Relaxed crystal structures

MgMo2O6 (P42/mnm), relaxed in r2SCAN+rVV10:
{"group": "P4_2/mnm", "cell": {"a": 4.687, "c": 8.843}, "sites": [["Mg", "2a", 0, 0, 0], ["Mo", "4e", 0, 0, 0.3532], ["O", "4f", 0.284, 0.284, 0], ["O", "8j", 0.2776, 0.2776, 0.3226]]}

Ge2MoO6 (C2/m), relaxed in r2SCAN+rVV10:
{"group": "C2/m", "cell": {"a": 8.619, "b": 6.395, "c": 8.541, "beta": 131.05}, "sites": [["Ge", "2a", 0, 0, 0], ["Ge", "2d", 0, 0.5, 0.5], ["Ge", "4i", 0.5211, 0, 0.8489], ["Mo", "4i", 0, 0, 0.3555], ["O", "4g", 0, 0.3052, 0], ["O", "8j", -0.0088, 0.3082, 0.3324], ["O", "4i", 0.2365, 0, 0.6542], ["O", "4i", 0.1941, 0, 0.2966], ["O", "4i", 0.1944, 0, 0.9654]]}

AlTaMoO6 (Cmmm), relaxed in r2SCAN+rVV10:
{"group": "Cmmm", "cell": {"a": 6.562, "b": 6.565, "c": 8.762}, "sites": [["Al", "2a", 0, 0, 0], ["Al", "2c", 0.5, 0, 0.5], ["Mo", "4k", 0, 0, 0.354], ["Ta", "4l", 0, 0.5, 0.1715], ["O", "4g", 0.2994, 0, 0], ["O", "8o", 0.3044, 0, 0.3399], ["O", "4j", 0, 0.2256, 0.5], ["O", "8n", 0, 0.1941, 0.1641]]}

MgGeTa2Mo2O12 (Cmmm), relaxed in r2SCAN+rVV10:
{"group": "Cmmm", "cell": {"a": 6.597, "b": 6.639, "c": 8.949}, "sites": [["Mg", "2a", 0, 0, 0], ["Ge", "2c", 0.5, 0, 0.5], ["Mo", "4k", 0, 0, 0.3551], ["Ta", "4l", 0, 0.5, 0.1676], ["O", "4g", 0.3079, 0, 0], ["O", "8o", 0.3027, 0, 0.3444], ["O", "4j", 0, 0.2276, 0.5], ["O", "8n", 0, 0.2056, 0.1841]]}

MgTiTa2Mo2O12 (Cmmm), relaxed in r2SCAN+rVV10:
{"group": "Cmmm", "cell": {"a": 6.64, "b": 6.687, "c": 9.005}, "sites": [["Mg", "2a", 0, 0, 0], ["Ti", "2c", 0.5, 0, 0.5], ["Mo", "4k", 0, 0, 0.3504], ["Ta", "4l", 0, 0.5, 0.1669], ["O", "4g", 0.3084, 0, 0], ["O", "8o", 0.3008, 0, 0.3378], ["O", "4j", 0, 0.2199, 0.5], ["O", "8n", 0, 0.2057, 0.1831]]}

AlTaMoO6 (P21/c), relaxed in r2SCAN+rVV10:
{"group": "P2_1/c", "cell": {"a": 5.835, "b": 13.961, "c": 5.459, "beta": 121.94}, "sites": [["Mo", "4e", 0.2152, -0.0015, 0.0045], ["Al", "4e", 0.7295, 0.1699, 0.4623], ["Ta", "4e", 0.2577, 0.1679, 0.5214], ["O", "4e", 0.8664, 0.0741, 0.7531], ["O", "4e", 0.4, 0.0659, 0.7967], ["O", "4e", 0.8971, 0.1009, 0.2949], ["O", "4e", 0.3835, 0.1081, 0.2773], ["O", "4e", 0.589, 0.2379, 0.6615], ["O", "4e", 0.0685, 0.2329, 0.6733]]}

AlNbMoO6 (Cmmm), relaxed in r2SCAN+rVV10:
{"group": "Cmmm", "cell": {"a": 6.56, "b": 6.572, "c": 8.754}, "sites": [["Al", "2a", 0, 0, 0], ["Al", "2c", 0.5, 0, 0.5], ["Mo", "4k", 0, 0, 0.3534], ["Nb", "4l", 0, 0.5, 0.1715], ["O", "4g", 0.2993, 0, 0], ["O", "8o", 0.3037, 0, 0.3403], ["O", "4j", 0, 0.2256, 0.5], ["O", "8n", 0, 0.1933, 0.1644]]}

NaMo2(PO4)3 (R-3c), relaxed in r2SCAN+rVV10:
{"group": "R-3c", "cell": {"a": 8.674, "c": 21.896}, "sites": [["Na", "6b", 0, 0, 0], ["Mo", "12c", 0, 0, 0.1433], ["P", "18e", 0.2898, 0, 0.25], ["O", "36f", 0.1853, -0.0143, 0.1922], ["O", "36f", 0.1911, 0.1671, 0.0846]]}

CaMo2SiO4(PO4)2 (C2/c), relaxed in rev-vdW-DF2:
{"group": "C2/c", "cell": {"a": 15.257, "b": 8.765, "c": 8.937, "beta": 124.8}, "sites": [["Ca", "4d", 0.25, 0.25, 0.5], ["Mo", "8f", 0.8914, 0.7528, 0.9305], ["Si", "4e", 0, 0.0424, 0.25], ["P", "8f", 0.1435, 0.6058, 0.2488], ["O", "8f", 0.9308, 0.9371, 0.0673], ["O", "8f", 0.0381, 0.6582, 0.0766], ["O", "8f", 0.8453, 0.6432, 0.073], ["O", "8f", 0.9125, 0.8492, 0.7493], ["O", "8f", 0.841, 0.5697, 0.7487], ["O", "8f", 0.7331, 0.8168, 0.7419]]}

AgMo2(PO4)3 (C2/c), relaxed in r2SCAN+rVV10:
{"group": "C2/c", "cell": {"a": 14.999, "b": 8.611, "c": 9.023, "beta": 124.2}, "sites": [["Ag", "4c", 0.25, 0.25, 0], ["Mo", "8f", 0.1009, 0.2491, 0.5625], ["P", "4e", 0, 0.9585, 0.25], ["P", "8f", 0.1421, 0.3918, 0.2455], ["O", "8f", 0.05, 0.3215, 0.0666], ["O", "8f", 0.0598, 0.0576, 0.4208], ["O", "8f", 0.0853, 0.1406, 0.752], ["O", "8f", 0.1291, 0.3648, 0.3979], ["O", "8f", 0.1475, 0.4314, 0.7273], ["O", "8f", 0.2458, 0.3202, 0.2801]]}
